Relaxed structures from a DFT study of a free-standing (210) film of 12 cation layers cut from antipolar orthorhombic (Pbca) HfO2; indexed on a 10.0 × 5.2 × 5.0 Å cell, bare

They can include metastable forms, forms that only their symmetry keeps from distorting, and reference structures, such as a clean host or a free molecule. Many lattices were held, and may come from another functional. Learned potentials proposed many of the starting structures, and made any amorphous part.

A film (48 Hf and 96 O atoms), relaxed in r2SCAN+rVV10:
144
Lattice="5.0416 0 0 0 14.4336 0 0 0 34.1" pbc="T T F"
O 4.55 0.876 7
O 5.032 3.701 6.983
O 3.005 8.093 7
O 2.523 10.917 6.982
O 2.423 3.505 7.057
O 0.09 10.721 7.056
Hf 1.14 1.916 7.446
Hf 1.251 5.229 7.393
Hf 1.374 9.133 7.446
Hf 1.262 12.445 7.393
O 0.503 7.151 7.518
O 2.011 14.368 7.517
O 3.092 5.626 8.2
O 4.463 12.843 8.199
Hf 3.777 0.267 8.736
Hf 3.744 3.689 8.652
Hf 3.779 7.484 8.736
Hf 3.811 10.905 8.652
O 2.508 1.977 9.078
O 0.006 9.194 9.078
O 0.009 2.036 9.173
O 0.572 4.8 9.162
O 2.505 9.253 9.173
O 1.941 12.016 9.162
O 2.516 7.101 10.492
O 5.041 14.318 10.491
O 3.135 4.307 10.56
O 0 6.99 10.614
O 4.42 11.524 10.56
O 2.515 14.207 10.614
Hf 1.295 1.579 10.834
Hf 1.219 8.796 10.834
Hf 1.301 5.357 10.998
Hf 1.213 12.574 10.998
O 0.65 3.407 11.499
O 1.864 10.624 11.499
O 3.163 1.896 11.817
O 4.392 9.113 11.817
Hf 3.765 7.188 12.323
Hf 3.791 14.405 12.323
Hf 3.806 3.714 12.466
Hf 3.75 10.931 12.466
O 0.646 0.935 12.705
O 0.012 5.524 12.688
O 1.868 8.152 12.705
O 2.502 12.741 12.688
O 2.541 5.44 12.757
O 5.014 12.657 12.757
O 2.508 3.314 14.133
O 0.006 10.531 14.132
O 3.17 0.567 14.182
O 5.028 3.218 14.218
O 4.386 7.784 14.182
O 2.528 10.435 14.217
Hf 1.232 5.027 14.416
Hf 1.282 12.244 14.416
Hf 1.286 1.556 14.547
Hf 1.228 8.773 14.547
O 1.863 6.841 15.096
O 0.651 14.058 15.096
O 4.389 5.339 15.408
O 3.167 12.556 15.408
Hf 3.753 3.407 15.946
Hf 3.803 10.624 15.946
Hf 3.752 7.153 16.087
Hf 3.804 14.369 16.087
O 0.009 1.744 16.276
O 1.866 4.393 16.311
O 2.505 8.961 16.276
O 0.648 11.61 16.311
O 2.528 1.655 16.356
O 5.027 8.872 16.356
O 0.008 6.755 17.744
O 2.506 13.971 17.743
O 4.387 4.017 17.789
O 2.53 6.665 17.824
O 3.169 11.233 17.789
O 5.025 13.882 17.824
Hf 1.231 1.257 18.013
Hf 1.283 8.474 18.013
Hf 1.232 5.003 18.154
Hf 1.282 12.22 18.154
O 1.868 3.071 18.692
O 0.646 10.287 18.692
O 4.384 1.568 19.004
O 3.171 8.785 19.004
Hf 3.806 6.854 19.553
Hf 3.749 14.07 19.553
Hf 3.752 3.383 19.684
Hf 3.803 10.6 19.684
O 1.865 0.626 19.918
O 2.506 5.192 19.883
O 0.649 7.843 19.918
O 0.007 12.409 19.883
O 5.029 5.096 19.968
O 2.526 12.312 19.968
O 0.02 2.97 21.343
O 2.493 10.186 21.343
O 4.389 0.257 21.395
O 2.533 2.885 21.412
O 3.167 7.474 21.395
O 5.023 10.102 21.412
Hf 1.285 4.696 21.634
Hf 1.229 11.913 21.634
Hf 1.244 1.222 21.777
Hf 1.27 8.439 21.777
O 0.642 6.513 22.283
O 1.872 13.73 22.283
O 3.17 5.003 22.601
O 4.385 12.22 22.601
Hf 3.822 3.053 23.102
Hf 3.734 10.27 23.102
Hf 3.815 6.831 23.266
Hf 3.74 14.048 23.266
O 2.52 1.42 23.486
O 0.614 4.103 23.54
O 5.035 8.636 23.486
O 1.9 11.319 23.54
O 5.036 1.309 23.608
O 2.519 8.525 23.608
O 3.093 3.61 24.938
O 2.53 6.373 24.927
O 4.462 10.827 24.938
O 5.026 13.59 24.927
O 5.029 6.433 25.022
O 2.527 13.649 25.022
Hf 1.258 0.926 25.364
Hf 1.223 4.721 25.448
Hf 1.256 8.143 25.364
Hf 1.291 11.938 25.448
O 0.571 2.784 25.9
O 1.943 10.001 25.9
O 3.023 1.259 26.583
O 4.532 8.476 26.583
Hf 3.772 3.182 26.707
Hf 3.661 6.494 26.654
Hf 3.784 10.399 26.707
Hf 3.894 13.711 26.654
O 4.944 4.906 27.043
O 2.611 12.123 27.043
O 0.484 0.317 27.1
O 2.511 4.71 27.117
O 2.03 7.534 27.101
O 0.003 11.926 27.118
